Relaxed structures from a DFT study of interstitial F at the metastable form of the coincidence interface of Si-terminated NiSi2(111) with O-terminated α-quartz SiO2(0001)

They can include metastable forms and reference structures, such as a clean host or a free molecule. Learned potentials proposed many of the starting structures, and made any amorphous part.

A periodic cell (FNi32Si64), relaxed in r2SCAN:
97
Lattice="10.7722 0 0 0 10.7722 0 0 0 10.7722" pbc="T T T"
Ni 2.691 2.702 0.001
Si 1.347 1.357 1.35
Si 6.722 1.366 1.344
Si 9.431 1.367 1.343
Si 6.722 4.037 1.343
Si 9.431 4.036 1.343
Si 1.355 6.732 1.342
Si 4.025 6.734 1.344
Si 6.72 6.73 1.341
Si 9.434 6.731 1.341
Si 1.356 9.443 1.344
Si 4.026 9.441 1.343
Si 6.721 9.444 1.342
Si 9.434 9.445 1.34
Si 4.034 1.359 1.351
Si 1.347 4.045 1.35
Si 4.033 4.045 1.35
Ni 2.691 0.02 2.698
Ni 8.076 0.07 2.698
Ni 0.009 2.701 2.697
Ni 5.372 2.702 2.699
Ni 8.076 5.333 2.698
Ni 2.689 5.383 2.698
Ni 0.057 8.087 2.697
Ni 5.321 8.088 2.699
F 8.075 8.088 2.698
Si 1.347 1.359 4.046
Si 4.034 1.357 4.046
Si 1.346 4.044 4.045
Si 4.033 4.046 4.046
Si 6.722 1.367 4.053
Si 9.431 1.366 4.052
Si 6.722 4.036 4.053
Si 9.431 4.037 4.052
Si 1.355 6.734 4.053
Si 4.025 6.732 4.052
Si 6.72 6.731 4.055
Si 9.433 6.73 4.055
Si 1.355 9.441 4.051
Si 4.026 9.443 4.054
Si 6.719 9.444 4.054
Si 9.433 9.446 4.055
Ni 0.009 0.021 5.403
Ni 5.371 0.022 5.405
Ni 2.69 2.702 5.394
Ni 8.076 2.701 5.403
Ni 0.009 5.382 5.402
Ni 5.37 5.382 5.404
Ni 2.69 8.088 5.403
Ni 8.076 8.088 5.452
Si 1.348 1.357 6.741
Si 4.033 1.36 6.742
Si 6.729 1.358 6.741
Si 9.424 1.359 6.741
Si 1.347 4.045 6.741
Si 4.033 4.043 6.742
Si 6.729 4.046 6.741
Si 9.424 4.044 6.74
Si 1.346 6.739 6.74
Si 4.034 6.741 6.741
Si 6.721 6.732 6.748
Si 9.431 6.734 6.749
Si 1.347 9.436 6.741
Si 4.034 9.434 6.741
Si 6.722 9.443 6.75
Si 9.43 9.441 6.748
Ni 2.691 0.012 8.084
Ni 8.077 0.02 8.085
Ni 0 2.701 8.083
Ni 5.381 2.702 8.085
Ni 2.69 5.391 8.084
Ni 8.077 5.383 8.083
Ni 0.009 8.088 8.084
Ni 5.372 8.088 8.084
Si 1.348 1.36 9.427
Si 4.033 1.358 9.427
Si 6.73 1.359 9.428
Si 9.424 1.357 9.427
Si 1.347 4.043 9.426
Si 4.033 4.045 9.427
Si 6.729 4.044 9.427
Si 9.424 4.046 9.427
Si 1.347 6.741 9.427
Si 4.034 6.739 9.427
Si 6.723 6.734 9.42
Si 9.43 6.733 9.418
Si 1.347 9.434 9.427
Si 4.034 9.436 9.428
Si 6.722 9.441 9.419
Si 9.432 9.443 9.419
Ni 8.077 8.088 10.716
Ni 0.011 0.021 10.764
Ni 5.372 0.021 10.765
Ni 8.077 2.702 10.765
Ni 0.01 5.382 10.764
Ni 5.371 5.382 10.765
Ni 2.69 8.088 10.765

A periodic cell (FNi32Si64), relaxed in r2SCAN:
97
Lattice="10.7722 0 0 0 10.7722 0 0 0 10.7722" pbc="T T T"
Ni 0.026 0.003 0.04
Ni 5.371 0.004 0.02
Ni 2.709 2.704 0.026
Ni 0.025 5.39 0.038
Ni 5.398 5.389 0.003
Ni 2.708 8.074 0.026
Ni 8.11 2.754 0.085
Ni 8.108 8.024 0.084
Si 6.731 1.358 1.333
Si 6.731 9.422 1.333
Si 4.033 1.35 1.353
Si 1.337 1.369 1.351
Si 9.446 1.36 1.387
Si 1.362 4.043 1.376
Si 4.047 4.058 1.352
Si 6.744 4.078 1.384
Si 9.449 4.07 1.408
Si 1.362 6.737 1.376
Si 4.048 6.721 1.353
Si 6.742 6.702 1.383
Si 9.449 6.709 1.407
Si 1.339 9.41 1.352
Si 4.032 9.43 1.353
Si 9.445 9.419 1.385
Ni 2.629 0.004 2.644
Ni 8.074 0.003 2.687
Ni 0.014 2.705 2.722
Ni 5.388 2.715 2.683
Ni 2.702 5.39 2.716
Ni 0.013 8.076 2.722
Ni 5.387 8.066 2.682
Ni 8.095 5.391 2.756
Si 3.928 1.399 3.942
Si 3.928 9.382 3.942
Si 1.339 1.35 4.047
Si 6.702 1.342 3.989
Si 1.338 9.431 4.047
Si 6.701 9.438 3.988
Si 9.423 1.346 4.059
Si 4.04 4.046 4.055
Si 6.737 4.042 4.053
Si 9.431 4.029 4.081
Si 1.34 4.059 4.062
Si 1.339 6.721 4.061
Si 4.041 6.733 4.054
Si 6.735 6.739 4.053
Si 9.431 6.751 4.081
Si 9.423 9.435 4.059
Ni 5.155 0.005 5.17
Ni 0.005 0.005 5.386
Ni 2.668 2.715 5.402
Ni 8.088 2.675 5.426
Ni 5.386 5.39 5.401
Ni 10.762 5.391 5.412
Ni 2.667 8.065 5.399
Ni 8.087 8.105 5.424
Si 6.42 1.615 6.433
Si 6.418 9.162 6.433
Si 3.974 1.341 6.717
Si 1.319 1.359 6.745
Si 4.038 6.739 6.749
Si 1.319 9.421 6.744
Si 3.973 9.437 6.714
Si 9.477 1.363 6.828
Si 4.04 4.04 6.75
Si 9.448 4.032 6.768
Si 1.37 4.078 6.756
Si 6.753 4.092 6.767
Si 1.371 6.702 6.755
Si 6.753 6.687 6.766
Si 9.447 6.747 6.767
Si 9.477 9.416 6.827
F 6.945 0.003 6.957
Ni 2.672 0.003 8.087
Ni 5.411 2.673 8.101
Ni 0.072 2.754 8.123
Ni 2.743 5.39 8.107
Ni 8.104 5.39 8.117
Ni 0.071 8.024 8.121
Ni 5.409 8.105 8.1
Ni 8.389 0.002 8.403
Si 4.045 1.344 9.436
Si 4.067 4.029 9.444
Si 4.067 6.75 9.443
Si 4.045 9.435 9.437
Si 1.373 1.359 9.46
Si 6.814 1.362 9.492
Si 9.526 1.463 9.539
Si 6.755 4.031 9.46
Si 1.395 4.07 9.461
Si 9.454 4.059 9.468
Si 1.394 6.708 9.461
Si 6.753 6.747 9.46
Si 9.454 6.718 9.467
Si 9.527 9.316 9.54
Si 1.372 9.419 9.459
Si 6.812 9.416 9.49

A periodic cell (FNi32Si64), relaxed in r2SCAN:
97
Lattice="10.7722 0 0 0 10.7722 0 0 0 10.7722" pbc="T T T"
Ni 5.384 0.021 0.002
Ni 10.769 0.071 0.002
Ni 2.702 2.702 0.001
Ni 8.065 2.703 0.002
Ni 10.769 5.333 0.001
Ni 5.382 5.383 0.001
Ni 2.751 8.088 0
Ni 8.015 8.088 0.002
F 10.77 8.089 0.002
Si 4.04 1.359 1.349
Si 6.726 1.358 1.349
Si 4.039 4.044 1.348
Si 6.726 4.046 1.35
Si 1.351 1.366 1.356
Si 9.415 1.368 1.356
Si 1.351 4.037 1.356
Si 9.414 4.037 1.356
Si 1.353 6.731 1.357
Si 4.048 6.735 1.356
Si 6.718 6.733 1.355
Si 9.412 6.731 1.359
Si 1.354 9.446 1.358
Si 4.048 9.442 1.355
Si 6.719 9.443 1.357
Si 9.412 9.445 1.358
Ni 2.702 0.021 2.707
Ni 8.063 0.022 2.708
Ni 5.382 2.702 2.698
Ni 10.769 2.702 2.706
Ni 2.702 5.382 2.706
Ni 8.063 5.382 2.707
Ni 5.383 8.088 2.707
Ni 10.768 8.088 2.756
Si 1.345 1.359 4.044
Si 4.04 1.358 4.045
Si 6.726 1.361 4.046
Si 9.421 1.358 4.045
Si 1.344 4.044 4.044
Si 4.04 4.046 4.045
Si 6.725 4.044 4.045
Si 9.422 4.046 4.044
Si 4.039 6.74 4.043
Si 6.726 6.741 4.045
Si 4.04 9.437 4.044
Si 6.726 9.435 4.044
Si 1.352 6.734 4.052
Si 9.414 6.733 4.052
Si 1.351 9.442 4.052
Si 9.415 9.444 4.053
Ni 5.383 0.012 5.388
Ni 10.769 0.021 5.388
Ni 2.693 2.702 5.387
Ni 8.073 2.702 5.388
Ni 5.383 5.392 5.387
Ni 10.769 5.383 5.387
Ni 2.702 8.088 5.387
Ni 8.064 8.088 5.388
Si 1.345 1.358 6.731
Si 4.041 1.361 6.73
Si 6.726 1.359 6.73
Si 9.422 1.36 6.731
Si 1.345 4.046 6.73
Si 4.04 4.043 6.729
Si 6.726 4.046 6.73
Si 9.422 4.045 6.731
Si 1.351 6.733 6.722
Si 4.04 6.741 6.731
Si 6.726 6.74 6.73
Si 9.415 6.734 6.723
Si 1.352 9.444 6.723
Si 4.04 9.435 6.73
Si 6.727 9.437 6.731
Si 9.415 9.442 6.723
Ni 10.77 8.088 8.019
Ni 2.703 0.022 8.068
Ni 8.065 0.022 8.069
Ni 5.384 2.702 8.077
Ni 10.77 2.702 8.069
Ni 2.703 5.382 8.067
Ni 8.064 5.383 8.068
Ni 5.383 8.088 8.069
Si 1.352 1.368 9.419
Si 4.04 1.358 9.425
Si 6.727 1.36 9.427
Si 9.415 1.367 9.419
Si 1.351 4.036 9.418
Si 4.04 4.046 9.426
Si 6.726 4.045 9.426
Si 9.415 4.038 9.419
Si 1.355 6.732 9.417
Si 4.048 6.733 9.418
Si 6.718 6.735 9.42
Si 9.413 6.73 9.417
Si 1.354 9.445 9.416
Si 4.049 9.444 9.419
Si 6.719 9.442 9.418
Si 9.413 9.445 9.417

A periodic cell (FNi37O48Si94), relaxed in r2SCAN with the first 33 atoms held:
180
Lattice="9.52 3.2978 0 -7.616 6.5957 0 -0.1649 -0.3403 27.5244" pbc="T T T"
Si -4.725 6.438 22.574
Si 0.007 7.894 22.567
Si -1.216 3.281 22.749
Si 3.422 4.505 22.912
O 3.299 1.285 23.177
O 0.062 6.481 23.345
O -1.65 4.631 23.546
O 7.673 2.518 23.643
O -0.281 2.346 23.702
O 2.869 5.795 23.733
O -5.008 5.403 23.787
O 3.897 3.492 24.135
Si -0.904 5.771 24.498
Si 3.814 1.872 24.638
Si 0.181 2.374 25.287
Si 2.185 5.782 25.254
Si 0.182 8.958 25.283
Si -5.48 5.61 25.359
Si 5.989 5.664 25.499
Ni -1.783 7.681 25.869
Ni 2.107 1.283 26.104
Ni 4.049 4.513 26.11
Ni 0.314 4.602 26.08
Ni -1.708 1.211 26.214
Ni 2.094 7.889 26.163
Ni -3.618 4.494 26.277
Si 0.221 0.179 26.719
Si 5.904 3.304 26.705
Si 3.986 6.716 26.737
Si 2.149 3.438 26.804
Si -1.619 3.474 26.782
Si -3.626 6.698 26.785
Si 0.19 6.78 26.765
Si -1.535 8.12 0.69
Si 2.314 1.579 0.825
Si 4.216 4.807 0.814
Si 0.44 4.872 0.816
Si -1.493 1.568 0.893
Si -3.355 4.892 0.931
Si 2.303 8.169 0.863
Ni 6.127 3.707 1.605
Ni 4.231 7.027 1.605
Ni 0.382 7.07 1.644
Ni 0.414 0.477 1.666
Ni -1.449 3.765 1.682
Ni 2.328 3.761 1.693
Ni -3.401 7.082 1.684
Si 6.143 5.929 2.347
Si 0.436 2.659 2.412
Si 4.225 2.66 2.406
Si -5.304 5.95 2.366
Si -1.492 5.973 2.404
Si 2.302 5.97 2.359
Si 0.418 9.252 2.38
Si 6.14 3.726 3.922
Si 0.405 7.05 3.945
Si 4.227 7.039 3.928
Si 0.425 0.46 3.968
Si 2.339 3.746 3.976
Si -1.466 3.754 3.971
Si -3.384 7.062 3.97
Ni -5.288 5.94 4.718
Ni 6.14 5.926 4.675
Ni 2.312 5.957 4.7
Ni 0.43 9.238 4.724
Ni 0.439 2.655 4.757
Ni 4.248 2.653 4.757
Ni -1.49 5.951 4.751
Si -1.475 1.545 5.472
Si 2.344 1.544 5.503
Si -3.387 4.823 5.474
Si 0.423 4.86 5.505
Si 4.224 4.858 5.46
Si -1.471 8.148 5.523
Si 2.333 8.14 5.492
Si 2.322 5.947 7.047
Si 6.139 5.916 7.02
Si 0.449 2.644 7.08
Si 4.254 2.634 7.089
Si -5.267 5.94 7.069
Si -1.489 5.958 7.081
Si 0.451 9.217 7.065
Ni 4.221 4.845 7.748
Ni -1.465 1.526 7.763
Ni 2.358 1.543 7.814
Ni -3.383 4.798 7.781
Ni 0.419 4.869 7.813
Ni -1.455 8.144 7.845
Ni 2.36 8.121 7.803
Si -1.472 3.722 8.549
Si 0.463 0.436 8.571
Si 2.332 3.741 8.598
Si 6.136 3.753 8.582
Si -3.358 7.015 8.59
Si 4.246 7.012 8.627
Si 0.441 7.078 8.648
Si -1.407 1.515 10.112
Si 4.205 4.785 10.099
Si -3.362 4.778 10.197
Si 0.395 4.929 10.177
Si 2.392 8.169 10.228
Si 2.486 1.566 10.338
Si -1.496 8.227 10.391
Ni 0.517 0.459 10.8
Ni -1.454 3.703 10.79
Ni 2.218 3.85 10.838
Ni 6.193 3.884 10.812
Ni -3.276 6.898 10.805
Ni 4.261 7.014 10.891
Ni 0.484 7.165 10.909
Ni 4.218 2.647 11.418
Si 0.458 2.614 11.596
Si -5.217 5.96 11.63
Si 2.268 5.995 11.629
Si 8.067 2.791 11.711
Si -1.354 5.954 11.67
Si 6.176 5.962 11.74
Ni 4.113 4.924 12.45
Si -1.347 2.989 13.091
F -5.071 6.056 13.242
Si 3.748 2.877 13.557
Si 8.111 3.973 13.782
Si -0.886 5.151 13.862
Si 3.985 6.287 14.068
O 2.31 2.958 14.382
O 4.644 1.896 14.54
O 2.947 7.465 14.454
O -0.139 0.023 14.579
O 0.593 5.036 14.596
O -1.857 6.039 14.801
O 6.865 4.136 14.856
O 5.257 6.412 15.066
Si 1.501 3.93 15.395
Si 2.554 8.759 15.383
Si -2.302 7.406 15.544
Si 6.215 5.296 15.788
O -5.642 6.087 16.033
O -1 8.081 16.206
O 0.528 3.032 16.348
O 2.616 4.755 16.267
O -2.125 2.897 16.415
O 1.6 8.217 16.558
O -3.271 6.914 16.734
O 5.241 4.537 16.823
Si -0.798 3.179 17.291
Si -4.649 6.285 17.279
Si 0.169 8.27 17.292
Si 3.746 4.612 17.444
O -0.785 4.689 17.851
O 7.564 3.095 18.03
O -4.443 4.873 18.061
O 3.492 3.238 18.224
O 2.375 0.789 18.306
O 3.673 5.916 18.383
O 0.202 7.087 18.376
O -0.854 2.14 18.517
Si -0.308 5.708 19.016
Si 4.283 7.223 19.12
Si 2.987 2.019 19.156
Si 7.95 4.149 19.191
O 3.049 8.06 19.72
O 0.924 5.065 19.86
O -1.602 6.039 19.912
O 4.266 1.514 20.011
O 1.75 2.547 20.035
O 6.607 4.53 20.021
O -0.488 0.224 20.183
O -4.235 3.455 20.302
Si 1.133 3.788 20.849
Si -2.437 7.055 20.84
Si 2.324 8.971 20.831
Si 5.876 5.482 21.119
O -0.348 3.497 21.407
O -3.436 6.073 21.664
O -6.076 6.447 21.698
O -1.379 7.936 21.712
O 1.335 7.998 21.66
O 4.643 4.758 21.889
O 2.15 4.016 22.069
O -2.593 2.592 22.268

A periodic cell (FNi37O48Si94), relaxed in r2SCAN with the first 33 atoms held:
180
Lattice="9.52 3.2978 0 -7.616 6.5957 0 -0.1649 -0.3403 27.5244" pbc="T T T"
Si -4.725 6.438 22.574
Si 0.007 7.894 22.567
Si -1.216 3.281 22.749
Si 3.422 4.505 22.912
O 3.299 1.285 23.177
O 0.062 6.481 23.345
O -1.65 4.631 23.546
O 7.673 2.518 23.643
O -0.281 2.346 23.702
O 2.869 5.795 23.733
O -5.008 5.403 23.787
O 3.897 3.492 24.135
Si -0.904 5.771 24.498
Si 3.814 1.872 24.638
Si 0.181 2.374 25.287
Si 2.185 5.782 25.254
Si 0.182 8.958 25.283
Si -5.48 5.61 25.359
Si 5.989 5.664 25.499
Ni -1.783 7.681 25.869
Ni 2.107 1.283 26.104
Ni 4.049 4.513 26.11
Ni 0.314 4.602 26.08
Ni -1.708 1.211 26.214
Ni 2.094 7.889 26.163
Ni -3.618 4.494 26.277
Si 0.221 0.179 26.719
Si 5.904 3.304 26.705
Si 3.986 6.716 26.737
Si 2.149 3.438 26.804
Si -1.619 3.474 26.782
Si -3.626 6.698 26.785
Si 0.19 6.78 26.765
Si -1.543 8.136 0.688
Si 2.303 1.597 0.826
Si 4.205 4.824 0.812
Si 0.429 4.891 0.815
Si -1.507 1.589 0.892
Si -3.368 4.912 0.931
Si 2.291 8.188 0.864
Ni 6.112 3.729 1.602
Ni 4.219 7.046 1.604
Ni 0.371 7.092 1.643
Ni 0.398 0.499 1.664
Ni -1.463 3.787 1.682
Ni 2.315 3.782 1.688
Ni -3.413 7.104 1.681
Si 6.129 5.951 2.349
Si 0.422 2.684 2.41
Si 4.211 2.683 2.405
Si -5.318 5.973 2.362
Si -1.504 5.996 2.401
Si 2.287 5.991 2.359
Si 0.4 9.276 2.378
Si 6.115 3.765 3.918
Si 0.385 7.09 3.943
Si 4.205 7.075 3.927
Si 0.4 0.498 3.969
Si -1.486 3.792 3.971
Si 2.319 3.785 3.97
Si -3.403 7.097 3.968
Ni -5.311 5.98 4.709
Ni -1.507 5.992 4.747
Ni 2.289 5.995 4.7
Ni 6.117 5.966 4.679
Ni 0.399 9.283 4.723
Ni 0.42 2.696 4.754
Ni 4.225 2.689 4.753
Si -1.496 1.59 5.474
Si 2.321 1.584 5.506
Si -3.408 4.87 5.469
Si 0.4 4.901 5.509
Si 4.199 4.893 5.454
Si -1.496 8.188 5.527
Si 2.304 8.185 5.481
Si 2.286 6.003 7.043
Si 6.111 5.973 7.019
Si 0.421 2.707 7.077
Si 4.228 2.687 7.083
Si -5.297 6.001 7.059
Si -1.514 6.014 7.08
Si 0.408 9.278 7.062
Ni 4.184 4.896 7.74
Ni -1.491 1.592 7.768
Ni 2.331 1.603 7.817
Ni -3.411 4.867 7.773
Ni 0.386 4.925 7.827
Ni 2.32 8.19 7.783
Ni -1.489 8.195 7.859
Si 0.431 0.501 8.573
Si -1.508 3.789 8.564
Si 2.297 3.801 8.609
Si 6.103 3.814 8.568
Si -3.39 7.076 8.62
Si 4.211 7.07 8.573
Si 0.411 7.137 8.655
Si -1.449 1.596 10.116
Si 4.164 4.849 10.091
Si -3.403 4.848 10.169
Si 0.358 5.003 10.203
Si 2.334 8.23 10.179
Si 2.447 1.668 10.303
Si -1.539 8.283 10.406
Ni 0.47 0.532 10.809
Ni -1.503 3.788 10.815
Ni 6.16 3.944 10.788
Ni 4.206 7.078 10.808
Ni 2.177 3.928 10.862
Ni -3.338 6.967 10.86
Ni 0.45 7.231 10.922
Ni 4.187 2.751 11.4
Si -5.287 6.024 11.51
Si 0.413 2.694 11.614
Si -3.366 2.718 11.717
Si 8.016 2.859 11.707
Si -1.391 6.031 11.704
Si 2.256 6.08 11.675
Ni 4.146 5.094 12.431
Si -1.388 3.062 13.123
Si 3.734 3.018 13.552
F -4.42 4.791 13.588
Si 8.059 4.034 13.789
Si -0.914 5.243 13.91
Si 4.202 6.761 13.956
O 2.289 3.047 14.357
O 4.613 1.961 14.476
O 2.835 7.523 14.47
O -0.153 0.123 14.56
O 0.57 5.081 14.604
O 6.792 4.1 14.844
O -1.797 6.172 14.883
O 5.079 6.271 15.229
Si 1.464 3.969 15.408
Si 2.153 8.672 15.389
Si -2.636 7.386 15.545
Si 6.126 5.213 15.835
O 0.773 8.093 15.993
O -3.956 6.699 16.157
O 0.459 3.032 16.294
O 2.556 4.726 16.342
O -2.19 2.825 16.415
O -6.387 5.806 16.585
O -1.739 7.996 16.747
O 5.225 4.402 16.899
Si -0.851 3.122 17.267
Si -4.978 6.161 17.274
Si -0.218 8.186 17.263
Si 3.716 4.561 17.475
O -0.86 4.616 17.874
O 7.529 3.011 18.017
O -4.453 4.831 18.055
O 2.395 0.741 18.344
O 3.428 3.202 18.267
O 0.207 7.006 18.281
O 3.683 5.863 18.418
O -0.864 2.052 18.469
Si -0.318 5.657 18.988
Si 4.312 7.167 19.131
Si 2.972 1.975 19.194
Si 7.944 4.07 19.163
O 0.927 5.012 19.814
O 3.091 7.997 19.767
O -1.575 6.044 19.918
O 4.269 1.499 20.035
O 6.632 4.461 20.044
O -0.467 0.158 20.13
O 1.734 2.481 20.089
O -4.17 3.413 20.285
Si 1.133 3.767 20.844
Si -2.428 7.04 20.848
Si 2.341 8.937 20.83
Si 5.904 5.438 21.12
O -0.352 3.509 21.41
O -3.429 6.06 21.676
O -6.077 6.442 21.7
O -1.381 7.934 21.721
O 1.34 7.987 21.671
O 4.652 4.748 21.896
O 2.152 4.031 22.059
O -2.58 2.565 22.279

A periodic cell (FNi37O48Si94), relaxed in r2SCAN with the first 33 atoms held:
180
Lattice="9.52 3.2978 0 -7.616 6.5957 0 -0.1649 -0.3403 27.5244" pbc="T T T"
Si -4.725 6.438 22.574
Si 0.007 7.894 22.567
Si -1.216 3.281 22.749
Si 3.422 4.505 22.912
O 3.299 1.285 23.177
O 0.062 6.481 23.345
O -1.65 4.631 23.546
O 7.673 2.518 23.643
O -0.281 2.346 23.702
O 2.869 5.795 23.733
O -5.008 5.403 23.787
O 3.897 3.492 24.135
Si -0.904 5.771 24.498
Si 3.814 1.872 24.638
Si 0.181 2.374 25.287
Si 2.185 5.782 25.254
Si 0.182 8.958 25.283
Si -5.48 5.61 25.359
Si 5.989 5.664 25.499
Ni -1.783 7.681 25.869
Ni 2.107 1.283 26.104
Ni 4.049 4.513 26.11
Ni 0.314 4.602 26.08
Ni -1.708 1.211 26.214
Ni 2.094 7.889 26.163
Ni -3.618 4.494 26.277
Si 0.221 0.179 26.719
Si 5.904 3.304 26.705
Si 3.986 6.716 26.737
Si 2.149 3.438 26.804
Si -1.619 3.474 26.782
Si -3.626 6.698 26.785
Si 0.19 6.78 26.765
Si -1.554 8.142 0.689
Si 2.289 1.606 0.828
Si 4.192 4.831 0.814
Si 0.416 4.899 0.816
Si -1.524 1.599 0.894
Si -3.382 4.922 0.933
Si 2.277 8.196 0.865
Ni 6.097 3.736 1.607
Ni 0.357 7.101 1.645
Ni 4.204 7.055 1.603
Ni 0.379 0.509 1.663
Ni -1.478 3.798 1.686
Ni 2.299 3.791 1.693
Ni -3.429 7.115 1.682
Si 0.405 2.694 2.414
Si 4.194 2.693 2.412
Si -5.336 5.983 2.361
Si -1.521 6.008 2.404
Si 2.273 6.001 2.362
Si 6.112 5.961 2.351
Si 0.384 9.285 2.384
Si 6.091 3.779 3.923
Si 0.36 7.104 3.947
Si 4.181 7.092 3.928
Si 0.372 0.514 3.97
Si -1.512 3.808 3.977
Si 2.294 3.801 3.976
Si -3.429 7.116 3.971
Ni -5.341 5.998 4.704
Ni 2.266 6.014 4.705
Ni 6.089 5.982 4.681
Ni 0.373 9.295 4.732
Ni 0.393 2.711 4.762
Ni 4.199 2.708 4.765
Ni -1.536 6.011 4.751
Si -1.527 1.605 5.478
Si 2.294 1.6 5.514
Si -3.441 4.889 5.47
Si 0.372 4.921 5.507
Si 4.172 4.913 5.466
Si -1.526 8.206 5.539
Si 2.28 8.203 5.492
Si 2.252 6.029 7.049
Si 6.071 5.996 7.022
Si 0.384 2.726 7.085
Si 4.19 2.713 7.096
Si 7.988 2.702 7.073
Si -5.337 6.024 7.058
Si -1.555 6.04 7.085
Ni -1.535 1.612 7.772
Ni 2.295 1.62 7.829
Ni -3.457 4.892 7.769
Ni 4.148 4.925 7.757
Ni 0.349 4.952 7.82
Ni 2.288 8.215 7.8
Ni -1.531 8.219 7.878
Si -1.551 3.815 8.547
Si 0.39 0.529 8.586
Si 2.256 3.824 8.609
Si 6.061 3.838 8.589
Si -3.431 7.096 8.642
Si 4.172 7.098 8.607
Si 0.375 7.165 8.658
Si -1.502 1.623 10.122
Si 4.113 4.878 10.106
Si -3.457 4.881 10.156
Si 0.312 5.035 10.189
Si 2.303 8.27 10.202
Si 2.397 1.68 10.326
Si -1.595 8.319 10.434
Ni 0.423 0.566 10.823
Ni -1.554 3.822 10.784
Ni 6.102 3.981 10.814
Ni 2.121 3.954 10.856
Ni -3.387 6.986 10.887
Ni 4.171 7.115 10.862
Ni 0.404 7.276 10.923
Ni 4.119 2.776 11.422
Si 0.354 2.733 11.605
Si -5.336 6.043 11.596
Si 7.972 2.903 11.731
Si -1.419 6.052 11.692
Si 2.186 6.117 11.672
Si 6.07 6.07 11.725
Ni 4.018 5.102 12.443
Si -1.474 3.139 13.073
Si 3.604 3.11 13.591
Si 8.008 4.159 13.778
Si -0.968 5.265 13.907
Si 3.758 6.525 14.157
O 3.099 8.052 14.199
O 4.529 2.025 14.419
O 2.201 3.118 14.465
O -0.176 0.366 14.569
O 0.432 5.072 14.733
O 6.757 4.244 14.838
O -1.923 6.213 14.776
O 5.229 6.566 14.893
F 2.807 5.938 15.31
Si 2.229 8.903 15.3
Si 1.226 3.87 15.53
Si -2.664 7.461 15.475
Si 5.951 5.357 15.717
O 0.893 8.174 15.875
O 0.049 2.895 16.12
O -3.943 6.784 16.165
O 4.804 4.495 16.458
O -6.385 5.968 16.577
O -1.659 8.072 16.575
O -2.536 2.844 16.671
O 2.079 4.278 16.846
Si -0.147 8.207 17.126
Si -1.066 3.094 17.294
Si -4.97 6.267 17.283
Si 3.551 4.53 17.488
O -0.9 4.589 17.876
O 7.532 3 17.953
O -4.494 4.915 18.056
O 0.209 6.975 18.11
O 2.461 0.875 18.327
O 3.638 5.929 18.28
O -0.938 2.05 18.509
O 3.765 3.273 18.47
Si -0.349 5.696 18.922
Si 7.941 4.011 19.148
Si 4.324 7.155 19.078
Si 3.025 2.069 19.242
O 0.871 5.124 19.838
O -1.617 6.147 19.818
O 3.142 7.921 19.844
O -0.407 0.093 20.035
O 1.71 2.619 19.987
O -4.112 3.304 20.147
O 6.657 4.325 20.1
O 4.173 1.504 20.211
Si 1.113 3.851 20.825
Si 2.367 8.914 20.83
Si -2.445 7.031 20.875
Si 5.922 5.386 21.091
O -0.35 3.542 21.417
O -3.412 6.014 21.708
O -6.073 6.459 21.693
O -1.381 7.912 21.737
O 1.34 8.003 21.679
O 4.655 4.763 21.901
O 2.154 4.055 22.038
O -2.572 2.569 22.244
